Relaxed structures: Pnma BeAl2O4(100) on P21/c La2Si2O7(001)

2 cells of BeAl2O4(100) on 1 of La2Si2O7(001), with [010] along [100]; the film is strained by −0.7% and −0.9% in the plane and +0.5% along its normal. The learned potential PET-MAD placed the film on the substrate, for up to three pairs of terminations. DFT then relaxed up to 6 Å on each side of the interface, with the rest of the substrate held and the rest of the film rigid, and the same atoms of each slab alone.

The interface (32 Al, 16 Be, 12 La, 106 O and 12 Si atoms), relaxed in r2SCAN+rVV10:
178
Lattice="5.4243 0 0 0 8.7458 0 0 0 51.84" pbc="T T F"
O 3.498 3.251 6.697
La 1.684 2.153 7.235
O 0.544 3.92 7.321
Si 4.408 4.219 7.64
O 4.05 5.777 7.675
O 1.246 6.981 8.845
O 0.098 1.232 8.909
La 4.316 7.543 8.932
O 2.94 1.236 9.142
O 4.152 3.617 9.184
Si 4.285 2.062 9.609
Si 1.471 6.635 10.388
O 1.414 5.079 10.859
O 2.853 7.35 10.892
O 0.222 7.448 11.114
La 1.464 0.928 11.157
O 4.529 1.913 11.195
O 1.965 2.873 12.286
Si 1.575 4.435 12.35
La 4.201 7.076 13.037
O 0.219 4.668 13.231
O 2.808 5.109 13.164
O 2.728 0.295 13.327
O 0.138 0.736 13.394
La 4.169 2.703 13.521
Si 1.371 0.062 14.208
O 0.981 7.246 14.271
O 3.78 6.428 15.336
La 1.494 5.317 15.392
O 2.77 3.097 15.527
O 1.542 0.685 15.701
O 0.181 3.019 15.783
Si 1.545 2.225 16.207
Si 4.066 6.52 16.919
O 0.006 5.727 17.343
O 4.07 8.061 17.425
O 2.841 5.648 17.599
La 4.117 3.428 17.735
O 1.832 2.318 17.79
O 4.63 1.5 18.855
Si 4.24 8.684 18.919
La 1.442 6.043 19.605
O 0.049 8.01 19.733
O 2.884 8.451 19.799
O 5.393 4.078 19.896
O 2.803 3.637 19.962
La 1.41 1.67 20.089
Si 4.04 4.288 20.794
O 3.669 5.854 20.872
O 1.086 6.82 21.89
La 4.142 7.81 21.96
O 5.401 1.278 22.057
O 4.198 3.641 22.278
O 2.757 1.393 22.362
Si 4.171 2.107 22.797
Si 1.329 6.684 23.474
O 1.182 5.108 23.906
O 2.691 7.455 23.954
O 0.133 7.623 24.137
La 1.273 1.11 24.27
O 4.47 1.801 24.343
O 3.516 4.737 25.085
Si 1.944 4.644 25.296
O 1.482 3.117 25.721
La 4.258 6.592 25.946
O 1.475 5.944 26.249
Al 1.458 3.001 27.542
Al 1.516 7.089 27.615
O 2.951 8.036 27.668
O 0.088 8.054 27.731
O 0.054 3.855 27.962
O 2.868 3.851 27.967
Be 4.18 3.097 28.426
O 1.485 1.611 28.63
O 4.196 1.562 28.58
O 4.194 5.952 28.636
Be 4.209 7.465 28.57
O 1.484 6.029 28.943
Al 0.103 0.625 29.328
Al 2.875 0.642 29.349
Al 0.078 4.945 29.456
Al 2.88 4.946 29.459
O 4.194 8.226 29.989
O 4.188 3.849 30.107
O 1.489 8.4 30.186
O 1.476 4.018 30.324
Be 1.478 2.501 30.416
Be 1.482 6.85 30.383
O 0.219 1.696 30.945
O 2.743 1.702 30.948
O 0.203 6.096 31.015
O 2.758 6.093 31.016
Al 4.193 2.76 31.566
Al 4.191 7.128 31.572
Al 1.481 0.558 31.974
Al 1.482 4.939 32.008
O 0.041 3.895 32.599
O 2.918 3.891 32.598
O 0.041 8.268 32.599
O 2.918 8.264 32.598
Be 4.199 0.29 33.266
O 4.194 1.839 33.289
Be 4.199 4.663 33.266
O 4.194 6.212 33.289
O 1.483 1.633 33.511
O 1.483 6.006 33.511
Al 0.125 2.772 34.141
Al 2.837 2.771 34.14
Al 0.125 7.144 34.141
Al 2.837 7.144 34.14
O 4.189 3.908 34.769
O 4.189 8.281 34.769
Be 1.473 0.88 35.014
O 1.479 3.705 34.992
Be 1.473 5.253 35.014
O 1.479 8.078 34.992
O 0.207 1.647 35.682
O 2.753 1.652 35.683
O 0.207 6.02 35.682
O 2.753 6.025 35.683
Al 4.192 0.603 36.288
Al 4.192 4.976 36.288
Al 1.479 2.79 36.706
Al 1.479 7.163 36.706
O 0.043 3.838 37.312
O 2.921 3.833 37.311
O 0.043 8.211 37.312
O 2.921 8.206 37.311
O 4.19 1.518 38.002
Be 4.186 3.066 37.98
O 4.19 5.891 38.002
Be 4.186 7.439 37.98
O 1.476 1.722 38.225
O 1.476 6.095 38.225
Al 0.124 0.584 38.854
Al 2.837 0.585 38.853
Al 0.124 4.957 38.854
Al 2.837 4.958 38.853
O 4.195 3.82 39.483
O 4.195 8.193 39.483
Be 1.486 2.476 39.729
O 1.482 4.024 39.705
Be 1.486 6.849 39.729
O 1.482 8.397 39.705
O 0.206 1.703 40.397
O 2.753 1.708 40.395
O 0.206 6.076 40.397
O 2.753 6.081 40.395
Al 4.194 2.748 40.994
Al 4.194 7.121 40.994
Al 1.479 0.576 41.431
Al 1.479 4.949 41.431
O 0.029 3.89 41.989
O 2.933 3.891 41.987
O 0.029 8.263 41.989
O 2.933 8.264 41.987
Be 4.192 0.295 42.556
Be 4.192 4.668 42.556
O 4.191 1.824 42.771
O 4.191 6.197 42.771
O 1.479 1.673 42.928
O 1.479 6.046 42.928
Al 0.189 2.81 43.58
Al 2.771 2.812 43.578
Al 0.189 7.183 43.58
Al 2.771 7.185 43.578
O 4.193 3.832 44.186
O 4.193 8.205 44.186
O 1.479 3.811 44.301
O 1.479 8.184 44.301
Be 1.479 0.929 44.575
Be 1.479 5.301 44.575
Al 4.192 0.854 45.145
O 0.208 1.681 45.148
O 2.751 1.68 45.148
Al 4.192 5.227 45.145
O 0.208 6.054 45.148
O 2.751 6.053 45.148

The strained slab of Pnma BeAl2O4(100) alone (32 Al, 16 Be and 64 O atoms), relaxed in r2SCAN+rVV10:
112
Lattice="5.4243 0 0 0 8.7458 0 0 0 30.72" pbc="T T F"
Al 1.462 3.047 6.707
O 0.026 3.875 6.706
O 2.9 3.874 6.706
Al 1.462 7.42 6.707
O 0.026 8.248 6.706
O 2.9 8.247 6.706
Be 4.175 3.122 7.271
Be 4.175 7.495 7.271
O 4.175 1.633 7.55
O 4.175 6.005 7.55
O 1.463 1.656 7.671
O 1.463 6.029 7.671
Al 0.041 0.633 8.27
Al 2.884 0.633 8.269
Al 0.041 5.006 8.27
Al 2.884 5.006 8.269
O 4.175 3.872 8.925
O 4.175 8.244 8.925
O 1.463 4.018 9.084
O 1.463 8.39 9.084
Be 1.463 2.488 9.295
Be 1.463 6.861 9.295
O 0.203 1.713 9.866
O 2.723 1.712 9.865
O 0.203 6.086 9.866
O 2.723 6.085 9.866
Al 4.174 2.772 10.42
Al 4.174 7.145 10.42
Al 1.465 0.569 10.862
Al 1.465 4.942 10.863
O 0.024 3.902 11.462
O 2.901 3.898 11.461
O 0.024 8.275 11.462
O 2.901 8.271 11.461
Be 4.182 0.297 12.129
Be 4.182 4.67 12.129
O 4.177 1.846 12.152
O 4.177 6.219 12.152
O 1.466 1.641 12.375
O 1.466 6.013 12.375
Al 0.108 2.779 13.004
Al 2.82 2.779 13.004
Al 0.108 7.152 13.004
Al 2.82 7.151 13.004
O 4.172 3.915 13.632
O 4.172 8.288 13.632
Be 1.456 0.887 13.877
O 1.462 3.712 13.855
Be 1.456 5.26 13.877
O 1.462 8.085 13.855
O 0.19 1.655 14.545
O 2.736 1.66 14.546
O 0.19 6.028 14.545
O 2.736 6.032 14.546
Al 4.175 0.61 15.152
Al 4.175 4.983 15.152
Al 1.462 2.797 15.57
Al 1.462 7.17 15.57
O 0.026 3.845 16.175
O 2.904 3.84 16.174
O 0.026 8.218 16.175
O 2.904 8.213 16.174
Be 4.169 3.073 16.844
Be 4.169 7.446 16.844
O 4.173 1.525 16.865
O 4.173 5.898 16.865
O 1.459 1.729 17.089
O 1.459 6.102 17.089
Al 0.107 0.591 17.717
Al 2.82 0.592 17.716
Al 0.107 4.964 17.717
Al 2.82 4.965 17.716
O 4.178 3.827 18.346
O 4.178 8.2 18.346
Be 1.469 2.483 18.592
O 1.465 4.032 18.569
Be 1.469 6.856 18.592
O 1.465 8.405 18.569
O 0.189 1.71 19.26
O 2.736 1.715 19.259
O 0.189 6.083 19.26
O 2.736 6.088 19.259
Al 4.178 2.755 19.857
Al 4.178 7.128 19.857
Al 1.462 0.583 20.294
Al 1.462 4.956 20.294
O 0.012 3.897 20.852
O 2.916 3.898 20.85
O 0.012 8.27 20.852
O 2.916 8.271 20.85
Be 4.175 0.302 21.419
Be 4.175 4.675 21.419
O 4.174 1.831 21.634
O 4.174 6.204 21.634
O 1.462 1.68 21.791
O 1.462 6.053 21.791
Al 0.172 2.818 22.443
Al 2.754 2.819 22.442
Al 0.172 7.19 22.443
Al 2.754 7.192 22.442
O 4.176 3.839 23.049
O 4.176 8.212 23.049
O 1.462 3.818 23.164
O 1.462 8.191 23.164
Be 1.462 0.936 23.438
Be 1.462 5.309 23.438
Al 4.175 0.862 24.008
O 0.191 1.688 24.012
O 2.734 1.687 24.012
Al 4.175 5.234 24.008
O 0.191 6.061 24.012
O 2.734 6.06 24.012

The interface (32 Al, 16 Be, 12 La, 106 O and 12 Si atoms), relaxed in r2SCAN+rVV10:
178
Lattice="5.4243 0 0 0 8.7458 0 0 0 53.76" pbc="T T F"
O 5.419 4.089 7.187
O 2.74 3.845 7.356
La 1.495 5.597 7.437
Si 4.106 4.247 8.086
O 3.914 5.895 8.322
O 4.29 3.49 9.519
O 1.218 6.728 9.484
La 4.183 7.782 9.72
O 0.071 1.001 9.774
O 3.008 1.152 10.107
Si 4.346 2.062 10.291
Si 1.401 6.577 11.09
O 1.389 5.036 11.563
O 2.753 7.328 11.581
O 0.139 7.409 11.726
La 1.412 0.993 11.834
O 4.686 2.287 11.868
O 1.965 2.873 13.005
Si 1.575 4.435 13.068
La 4.201 7.076 13.755
O 0.219 4.668 13.949
O 2.808 5.109 13.883
O 2.728 0.295 14.046
O 0.138 0.736 14.112
La 4.169 2.703 14.239
Si 1.371 0.062 14.926
O 0.981 7.246 14.99
La 1.494 5.317 16.11
O 3.78 6.428 16.054
O 2.77 3.097 16.245
O 1.542 0.685 16.419
O 0.181 3.019 16.502
Si 1.545 2.225 16.926
Si 4.066 6.52 17.637
O 0.006 5.727 18.061
O 4.07 8.061 18.143
O 2.841 5.648 18.318
O 1.832 2.318 18.509
La 4.117 3.428 18.453
O 4.63 1.5 19.573
Si 4.24 8.684 19.637
La 1.442 6.043 20.324
O 0.049 8.01 20.451
O 2.884 8.451 20.517
O 5.393 4.078 20.614
O 2.803 3.637 20.68
La 1.41 1.67 20.808
Si 4.037 4.316 21.496
O 3.621 5.866 21.548
O 0.902 6.486 22.63
La 4.194 7.771 22.693
O 0.071 1.344 22.877
O 2.882 1.403 23.028
O 4.218 3.708 23.01
Si 4.232 2.174 23.521
Si 1.251 6.668 24.198
O 2.6 7.544 24.431
O 0.119 7.707 24.765
La 1.456 0.915 24.858
O 1.273 5.191 24.891
O 4.407 2.005 25.13
O 1.611 2.905 26.234
Si 1.873 4.527 26.235
O 3.381 4.931 26.549
La 4.59 3.244 27.182
O 0.947 4.99 27.507
Al 1.496 5.83 28.932
O 0.159 2.324 29.235
O 3.106 2.359 29.157
O 2.93 6.699 29.322
O 0.156 6.773 29.393
Al 1.65 1.625 29.542
Be 4.271 6.021 29.729
Be 4.314 1.59 29.945
O 4.324 4.493 29.984
O 4.262 0.118 30.189
O 1.595 4.596 30.25
O 1.574 0.125 30.292
Al 0.182 3.573 30.831
Al 3.027 3.596 30.822
Al 2.965 7.794 30.829
Al 0.15 7.826 30.869
O 1.614 2.451 31.422
O 4.307 2.409 31.461
O 4.267 6.722 31.551
Be 1.587 5.382 31.783
O 1.571 6.914 31.768
Be 1.585 0.94 31.87
O 0.337 4.563 32.433
O 2.844 4.565 32.432
O 0.312 0.241 32.467
O 2.843 0.235 32.476
Al 4.29 1.27 32.998
Al 4.296 5.67 33.019
Al 1.594 7.823 33.45
Al 1.593 3.495 33.483
O 0.151 2.423 34.056
O 3.028 2.419 34.055
O 0.151 6.796 34.056
O 3.028 6.792 34.055
O 4.304 0.367 34.746
Be 4.309 3.191 34.723
O 4.304 4.74 34.746
Be 4.309 7.564 34.723
O 1.593 0.161 34.969
O 1.593 4.534 34.969
Al 0.235 1.3 35.598
Al 2.947 1.299 35.598
Al 0.235 5.673 35.598
Al 2.947 5.672 35.598
O 4.299 2.436 36.226
O 4.299 6.809 36.226
O 1.589 2.233 36.449
O 1.589 6.606 36.449
Be 1.583 3.781 36.471
Be 1.583 8.154 36.471
O 0.317 0.176 37.139
O 2.864 0.18 37.14
O 0.317 4.548 37.139
O 2.864 4.553 37.14
Al 4.302 3.504 37.745
Al 4.302 7.877 37.745
Al 1.59 1.318 38.164
Al 1.59 5.691 38.164
O 0.153 2.366 38.769
O 3.031 2.361 38.768
O 0.153 6.739 38.769
O 3.031 6.734 38.768
Be 4.296 1.594 39.437
Be 4.296 5.967 39.437
O 4.3 0.046 39.459
O 4.3 4.419 39.459
O 1.586 0.25 39.683
O 1.586 4.623 39.683
Al 0.234 3.485 40.311
Al 2.947 3.486 40.31
Al 0.234 7.858 40.311
Al 2.947 7.859 40.31
O 4.305 2.348 40.94
O 4.305 6.721 40.94
Be 1.596 1.004 41.186
O 1.592 2.553 41.163
Be 1.596 5.377 41.186
O 1.592 6.925 41.163
O 0.316 0.231 41.854
O 2.863 0.236 41.853
O 0.316 4.604 41.854
O 2.863 4.609 41.853
Al 4.305 1.276 42.451
Al 4.305 5.649 42.451
Al 1.59 3.477 42.888
Al 1.59 7.85 42.888
O 0.139 2.418 43.446
O 3.043 2.419 43.444
O 0.139 6.791 43.446
O 3.043 6.792 43.444
Be 4.303 3.196 44.013
Be 4.303 7.569 44.013
O 4.301 0.352 44.228
O 4.301 4.725 44.228
O 1.59 0.201 44.385
O 1.59 4.574 44.385
Al 0.299 1.339 45.037
Al 2.881 1.34 45.036
Al 0.299 5.711 45.037
Al 2.881 5.713 45.036
O 4.303 2.36 45.643
O 4.303 6.733 45.643
O 1.589 2.339 45.758
O 1.589 6.712 45.758
Be 1.589 3.829 46.032
Be 1.589 8.202 46.032
O 0.318 0.209 46.605
O 2.861 0.208 46.606
Al 4.302 3.755 46.602
O 0.318 4.582 46.605
O 2.861 4.581 46.606
Al 4.302 8.128 46.602
